Relaxed surfaces of TlPbSbO6 (P312)

Miller indices refer to the conventional cell with roughly a = 5.5 Å, c = 4.6 Å. A slab's termination, or an adsorbate's site, needn't be the most stable one. Unless it was free, the lattice is the bulk crystal's, which may come from another functional.

A (0001) slab (36 O, 6 Pb, 6 Sb and 6 Tl atoms), relaxed in r2SCAN:
54
Lattice="5.4579 0 0 0 9.4534 0 0 0 28.4476" pbc="T T F"
O 4.309 1.726 8.243
O 2.123 0.055 8.273
O 1.757 2.826 8.325
O 4.482 7.603 8.321
Tl 0.03 9.441 8.344
O 1.579 6.508 8.427
O 4.673 4.884 8.459
Pb 0.014 3.234 9.39
Sb 2.707 1.608 9.469
Sb 0.008 6.27 9.529
Pb 2.712 7.793 9.567
O 3.637 0.105 10.441
O 0.941 1.434 10.441
O 0.735 7.919 10.526
O 3.623 2.962 10.586
O 0.853 4.845 10.675
O 3.835 6.378 10.718
Tl 2.758 4.703 11.824
Tl 5.44 0.018 11.978
O 1.972 0.107 13.111
O 4.39 1.628 13.107
O 1.857 2.969 13.073
O 4.644 4.841 13.126
O 1.662 6.372 13.125
O 4.574 7.743 13.166
Sb 2.729 1.579 14.229
Pb 0.016 3.155 14.188
Sb 0 6.306 14.219
Pb 2.712 7.882 14.26
O 3.543 0.115 15.322
O 1.067 1.645 15.323
O 3.612 3.016 15.281
O 0.757 4.834 15.337
O 3.797 6.355 15.341
O 0.872 7.695 15.375
Tl 2.747 4.745 16.47
Tl 5.429 9.429 16.624
O 4.352 1.652 17.73
O 1.876 0.118 17.773
O 1.994 3.193 17.922
O 4.564 7.688 17.862
O 4.55 4.832 18.006
O 1.788 6.16 18.007
Sb 2.721 1.543 18.918
Pb 0.017 3.066 18.88
Sb 0.022 6.335 18.979
Pb 2.715 7.961 19.058
O 3.514 0.158 19.988
O 1.15 1.781 20.021
O 3.705 2.876 20.126
Tl 2.699 4.715 20.104
O 0.972 7.553 20.122
O 0.606 4.782 20.175
O 3.878 6.453 20.205

A (0001) slab (36 O, 6 Pb, 6 Sb and 6 Tl atoms), relaxed in r2SCAN with the first 18 atoms held:
54
Lattice="5.4579 0 0 0 9.4534 0 0 0 27.2091" pbc="T T F"
Tl 0 0 11.886
Tl 2.729 4.727 11.886
O 1.932 0.108 13.124
O 4.398 1.62 13.124
O 1.856 2.999 13.124
O 4.661 4.835 13.124
O 1.669 6.346 13.124
O 4.585 7.726 13.124
Sb 2.729 1.576 14.224
Pb 0 3.151 14.224
Sb 0 6.302 14.224
Pb 2.729 7.878 14.224
O 3.525 0.108 15.323
O 1.06 1.62 15.323
O 3.602 2.999 15.323
O 0.797 4.835 15.323
O 3.789 6.346 15.323
O 0.873 7.726 15.323
Tl 2.71 4.734 6.752
O 2.121 0.077 8.136
O 4.332 1.795 8.119
O 4.466 7.567 8.121
O 1.756 2.907 8.234
O 4.761 4.814 8.237
O 1.606 6.474 8.232
Tl 0.001 9.445 8.267
Sb 2.725 1.622 9.329
Sb 0 6.259 9.345
Pb 0.01 3.216 9.449
Pb 2.719 7.8 9.455
O 3.701 0.117 10.26
O 0.978 1.422 10.308
O 0.723 7.916 10.296
O 3.577 2.987 10.478
O 0.862 4.89 10.511
O 3.816 6.309 10.49
Tl 2.729 4.728 16.7
Tl 0.001 9.452 16.701
O 1.957 0.062 17.77
O 4.426 1.662 17.769
O 1.806 3.001 17.769
O 4.685 4.789 17.769
O 1.696 6.39 17.77
O 4.533 7.727 17.77
Sb 2.73 1.575 18.85
Sb 5.457 6.302 18.851
Pb 0.001 3.151 19.127
Pb 2.728 7.877 19.129
O 3.518 0.171 19.968
O 1.12 1.595 19.968
O 3.552 2.96 19.968
O 0.788 4.898 19.968
O 3.847 6.321 19.969
O 0.821 7.687 19.968

A (10-11) slab (24 O, 4 Pb, 4 Sb and 4 Tl atoms), relaxed in r2SCAN with the first 15 atoms held:
36
Lattice="5.4579 0 0 2.7289 6.6487 0 0 0 26.926" pbc="T T F"
Pb 2.729 3.813 11.209
O 1.669 1.951 11.504
Tl 5.458 6.577 11.763
O 6.331 4.478 12.097
Sb 5.458 2.692 12.317
O 4.661 0.876 12.568
O 3.789 3.497 13.068
O 4.585 6.22 13.858
O 6.254 2.422 14.131
Pb 5.458 0.452 14.533
O 7.127 5.239 14.829
Tl 2.729 3.217 15.087
O 3.602 1.117 15.422
Sb 5.458 5.981 15.641
O 4.661 4.164 15.892
O 7.179 6.169 7.241
O 3.728 2.561 7.466
Pb 2.873 0.726 7.971
O 4.446 5.407 8.047
Tl 5.403 3.365 8.505
O 0.902 1.209 8.605
Sb 2.757 6.016 8.879
O 1.925 4.159 9.206
O 3.865 0.181 9.811
O 4.565 2.902 10.573
O 3.577 5.733 10.704
O 1.064 0.123 16.377
O 1.623 2.834 17.053
O 6.234 5.752 17.491
Pb 5.273 3.835 17.987
Tl 2.695 6.514 18.32
O 4.232 1.869 18.476
Sb 2.41 2.468 18.779
O 3.38 4.341 18.784
O 1.696 0.736 19.258
O 6.484 3.474 19.683

A (10-12) slab (30 O, 5 Pb, 5 Sb and 5 Tl atoms), relaxed in r2SCAN with the first 17 atoms held:
45
Lattice="5.4579 0 0 0 10.5466 0 0 0 24.7734" pbc="T T F"
O 0.797 7.931 10.463
O 1.932 2.719 10.587
Sb 2.729 4.522 10.922
O 3.602 6.285 11.277
O 4.585 1.074 11.401
Tl 2.729 8.383 11.621
O 1.06 5.049 11.888
O 1.669 10.384 12.013
Pb 2.729 1.697 12.319
O 3.525 3.694 12.558
O 4.661 9.029 12.683
Sb 0 0.285 13.018
O 0.873 2.049 13.372
O 1.856 7.384 13.497
Tl 0 4.146 13.716
O 3.789 0.812 13.984
O 4.398 6.147 14.108
Tl 2.625 6.294 7.189
O 4.421 9.697 7.312
O 2.311 1.911 7.543
O 1.074 2.351 7.563
O 1.458 8.52 7.681
Pb 2.586 10.243 8.119
O 4.691 6.981 8.47
Sb 5.337 8.81 8.846
O 0.781 0.017 9.307
O 1.809 5.179 9.309
Tl 0.044 2.13 9.628
O 4.364 4.039 9.841
O 3.661 9.325 9.836
Pb 0.014 5.952 10.177
Pb 0.027 7.985 14.437
O 0.709 10.073 14.727
O 1.814 4.72 14.887
Sb 2.696 6.555 15.149
O 4.502 3.117 15.647
O 3.671 8.31 15.594
Tl 2.821 10.252 15.643
O 1.869 1.632 16.125
O 1.156 7.309 16.063
Sb 0.066 1.92 16.748
Pb 2.578 3.813 16.685
O 3.392 5.716 16.816
O 4.393 0.526 17.209
O 0.823 3.239 17.922
